Relaxed surfaces of RuPt (R-3m)

Miller indices refer to the conventional cell with roughly a = 2.7 Å, c = 26.6 Å. A slab's termination, or an adsorbate's site, needn't be the most stable one. Unless it was free, the lattice is the bulk crystal's, which may come from another functional.

A (0001) slab (4 Pt and 4 Ru atoms), relaxed in r2SCAN:
8
Lattice="2.7397 0 0 -1.3699 2.3727 0 0 0 29.7994" pbc="T T F"
Pt 0 0 7.198
Ru 1.37 0.791 9.455
Ru 0 0 11.451
Pt 1.37 0.791 13.705
Pt 0 1.582 16.094
Ru 0 0 18.349
Ru 0 1.582 20.345
Pt 0 0 22.602
